Relaxed surfaces of PtTe2Ba3 (Fddd)

Miller indices refer to the conventional cell with roughly a = 13.7 Å, b = 9.7 Å, c = 29.1 Å. A slab's termination, or an adsorbate's site, needn't be the most stable one. Unless it was free, the lattice is the bulk crystal's, which may come from another functional.

A (100) slab (24 Ba, 8 Pt and 16 Te atoms), relaxed in RPBE:
48
Lattice="9.8555 0 0 -4.9277 14.7722 0 0 0 26.4645" pbc="T T F"
Te 1.248 3.665 7.864
Te 6.143 3.721 7.864
Te 6.157 8.675 7.93
Te -3.693 13.483 7.93
Ba 8.549 1.149 8.039
Ba -1.157 6.237 8.039
Ba -1.068 11.069 8.121
Ba 3.532 11.089 8.121
Ba 3.753 1.139 8.249
Ba 3.638 6.248 8.249
Pt 1.252 8.661 8.204
Pt 1.212 13.497 8.204
Pt 3.675 1.231 11.442
Ba 1.387 3.688 11.4
Ba 6.005 3.698 11.4
Pt 3.717 6.155 11.442
Ba 1.292 8.549 11.363
Ba 1.172 13.61 11.363
Te 8.631 1.282 11.486
Te -1.24 6.104 11.486
Ba 6.078 8.517 11.519
Te -1.261 11.033 11.543
Te 3.725 11.126 11.543
Ba -3.614 13.642 11.519
Ba 3.614 1.131 14.945
Te 6.13 3.646 14.921
Te 1.261 3.74 14.921
Ba 3.778 6.256 14.945
Pt 6.138 8.617 15.022
Te 1.24 8.669 14.978
Pt -3.675 13.541 15.022
Te 1.224 13.49 14.978
Ba 8.683 1.163 15.101
Ba -1.292 6.224 15.101
Ba -1.387 11.084 15.064
Ba 3.851 11.074 15.064
Ba 6.217 8.525 18.215
Ba -3.753 13.634 18.215
Pt 8.644 1.275 18.26
Ba 1.068 3.703 18.343
Ba 6.323 3.683 18.343
Pt -1.252 6.111 18.26
Ba 1.157 8.535 18.426
Ba 1.306 13.623 18.426
Te 3.693 1.289 18.535
Te 3.699 6.097 18.535
Te -1.248 11.107 18.601
Te 3.712 11.051 18.601

A (100) slab with H added as an adsorbate (24 Ba, 1 H, 8 Pt and 16 Te atoms, net moment 1 μB), relaxed in RPBE with the first 36 atoms held:
49
Lattice="9.8555 0 0 -4.9277 14.7722 0 0 0 26.4645" pbc="T T F"
Te 1.248 3.665 6.614
Te 6.143 3.721 6.614
Te 6.157 8.675 6.68
Te -3.693 13.483 6.68
Ba 8.549 1.149 6.789
Ba -1.157 6.237 6.789
Ba -1.068 11.069 6.871
Ba 3.532 11.089 6.871
Ba 3.753 1.139 6.999
Ba 3.638 6.248 6.999
Pt 1.252 8.661 6.954
Pt 1.212 13.497 6.954
Ba 1.292 8.549 10.113
Ba 1.172 13.61 10.113
Pt 3.675 1.231 10.192
Te 8.631 1.282 10.236
Ba 1.387 3.688 10.15
Ba 6.005 3.698 10.15
Te -1.24 6.104 10.236
Pt 3.717 6.155 10.192
Ba 6.078 8.517 10.269
Te -1.261 11.033 10.293
Te 3.725 11.126 10.293
Ba -3.614 13.642 10.269
Ba 3.614 1.131 13.695
Te 6.13 3.646 13.671
Te 1.261 3.74 13.671
Ba 3.778 6.256 13.695
Te 1.24 8.669 13.728
Te 1.224 13.49 13.728
Pt 6.138 8.617 13.772
Ba -1.387 11.084 13.814
Ba 3.851 11.074 13.814
Pt -3.675 13.541 13.772
Ba 8.683 1.163 13.851
Ba -1.292 6.224 13.851
Pt 8.644 1.232 16.998
Ba 6.188 8.569 16.991
Ba -3.76 13.639 16.968
Ba 6.307 3.647 17.128
Ba 1.092 3.668 17.13
Pt -1.241 6.11 17.187
Ba 1.176 8.571 17.193
Ba 1.31 13.627 17.174
Te 3.693 1.275 17.298
Te 3.703 6.099 17.273
Te -1.25 11.123 17.355
Te 3.707 11.064 17.357
H -1.219 4.972 18.359

A (100) slab with H added as an adsorbate (24 Ba, 1 H, 8 Pt and 16 Te atoms, net moment 1 μB), relaxed in RPBE with the first 36 atoms held:
49
Lattice="9.8555 0 0 -4.9277 14.7722 0 0 0 26.4645" pbc="T T F"
Te 1.248 3.665 6.614
Te 6.143 3.721 6.614
Te 6.157 8.675 6.68
Te -3.693 13.483 6.68
Ba 8.549 1.149 6.789
Ba -1.157 6.237 6.789
Ba -1.068 11.069 6.871
Ba 3.532 11.089 6.871
Ba 3.753 1.139 6.999
Ba 3.638 6.248 6.999
Pt 1.252 8.661 6.954
Pt 1.212 13.497 6.954
Ba 1.292 8.549 10.113
Ba 1.172 13.61 10.113
Pt 3.675 1.231 10.192
Te 8.631 1.282 10.236
Ba 1.387 3.688 10.15
Ba 6.005 3.698 10.15
Te -1.24 6.104 10.236
Pt 3.717 6.155 10.192
Ba 6.078 8.517 10.269
Te -1.261 11.033 10.293
Te 3.725 11.126 10.293
Ba -3.614 13.642 10.269
Ba 3.614 1.131 13.695
Te 6.13 3.646 13.671
Te 1.261 3.74 13.671
Ba 3.778 6.256 13.695
Te 1.24 8.669 13.728
Te 1.224 13.49 13.728
Pt 6.138 8.617 13.772
Ba -1.387 11.084 13.814
Ba 3.851 11.074 13.814
Pt -3.675 13.541 13.772
Ba 8.683 1.163 13.851
Ba -1.292 6.224 13.851
H -3.695 12.287 14.825
Pt 8.637 1.256 17.033
Pt -1.264 6.11 17.016
Ba 6.207 8.539 16.964
Ba 1.059 3.718 17.091
Ba 6.315 3.693 17.096
Ba 1.151 8.533 17.185
Ba -3.789 13.636 17.181
Ba 1.291 13.617 17.179
Te 3.674 1.283 17.302
Te 3.698 6.098 17.293
Te 3.686 11.048 17.393
Te -1.247 11.108 17.396

A (100) slab with H added as an adsorbate (24 Ba, 1 H, 8 Pt and 16 Te atoms, net moment 1 μB), relaxed in RPBE with the first 36 atoms held:
49
Lattice="9.8555 0 0 -4.9277 14.7722 0 0 0 26.4645" pbc="T T F"
Te 1.248 3.665 6.614
Te 6.143 3.721 6.614
Te 6.157 8.675 6.68
Te -3.693 13.483 6.68
Ba 8.549 1.149 6.789
Ba -1.157 6.237 6.789
Ba -1.068 11.069 6.871
Ba 3.532 11.089 6.871
Ba 3.753 1.139 6.999
Ba 3.638 6.248 6.999
Pt 1.252 8.661 6.954
Pt 1.212 13.497 6.954
Ba 1.292 8.549 10.113
Ba 1.172 13.61 10.113
Pt 3.675 1.231 10.192
Te 8.631 1.282 10.236
Ba 1.387 3.688 10.15
Ba 6.005 3.698 10.15
Te -1.24 6.104 10.236
Pt 3.717 6.155 10.192
Ba 6.078 8.517 10.269
Te -1.261 11.033 10.293
Te 3.725 11.126 10.293
Ba -3.614 13.642 10.269
Ba 3.614 1.131 13.695
Te 6.13 3.646 13.671
Te 1.261 3.74 13.671
Ba 3.778 6.256 13.695
Te 1.24 8.669 13.728
Te 1.224 13.49 13.728
Pt 6.138 8.617 13.772
Ba -1.387 11.084 13.814
Ba 3.851 11.074 13.814
Pt -3.675 13.541 13.772
Ba 8.683 1.163 13.851
Ba -1.292 6.224 13.851
H 1.243 0.078 14.756
Pt -1.249 6.127 17.014
Ba 6.216 8.522 16.959
Pt 8.626 1.276 17.051
Ba 1.069 3.697 17.088
Ba 6.321 3.689 17.103
Ba 1.151 8.534 17.177
Ba 1.306 13.639 17.179
Ba -3.762 13.659 17.189
Te 3.704 1.298 17.335
Te 3.693 6.104 17.285
Te -1.258 11.123 17.361
Te 3.713 11.064 17.361

A (100) slab with H added as an adsorbate (24 Ba, 1 H, 8 Pt and 16 Te atoms, net moment 1 μB), relaxed in RPBE with the first 36 atoms held:
49
Lattice="9.8555 0 0 -4.9277 14.7722 0 0 0 26.4645" pbc="T T F"
Te 1.248 3.665 6.614
Te 6.143 3.721 6.614
Te 6.157 8.675 6.68
Te -3.693 13.483 6.68
Ba 8.549 1.149 6.789
Ba -1.157 6.237 6.789
Ba -1.068 11.069 6.871
Ba 3.532 11.089 6.871
Ba 3.753 1.139 6.999
Ba 3.638 6.248 6.999
Pt 1.252 8.661 6.954
Pt 1.212 13.497 6.954
Ba 1.292 8.549 10.113
Ba 1.172 13.61 10.113
Pt 3.675 1.231 10.192
Te 8.631 1.282 10.236
Ba 1.387 3.688 10.15
Ba 6.005 3.698 10.15
Te -1.24 6.104 10.236
Pt 3.717 6.155 10.192
Ba 6.078 8.517 10.269
Te -1.261 11.033 10.293
Te 3.725 11.126 10.293
Ba -3.614 13.642 10.269
Ba 3.614 1.131 13.695
Te 6.13 3.646 13.671
Te 1.261 3.74 13.671
Ba 3.778 6.256 13.695
Te 1.24 8.669 13.728
Te 1.224 13.49 13.728
Pt 6.138 8.617 13.772
Ba -1.387 11.084 13.814
Ba 3.851 11.074 13.814
Pt -3.675 13.541 13.772
Ba 8.683 1.163 13.851
Ba -1.292 6.224 13.851
H -1.199 4.757 16.219
Pt 8.645 1.215 17.031
Ba 6.196 8.577 16.988
Ba -3.768 13.626 16.972
Ba 1.135 3.648 17.12
Ba 6.274 3.625 17.114
Pt -1.255 6.119 17.125
Ba 1.184 8.596 17.206
Ba 1.328 13.621 17.177
Te 3.693 1.251 17.298
Te 3.701 6.098 17.287
Te -1.247 11.137 17.338
Te 3.713 11.06 17.363
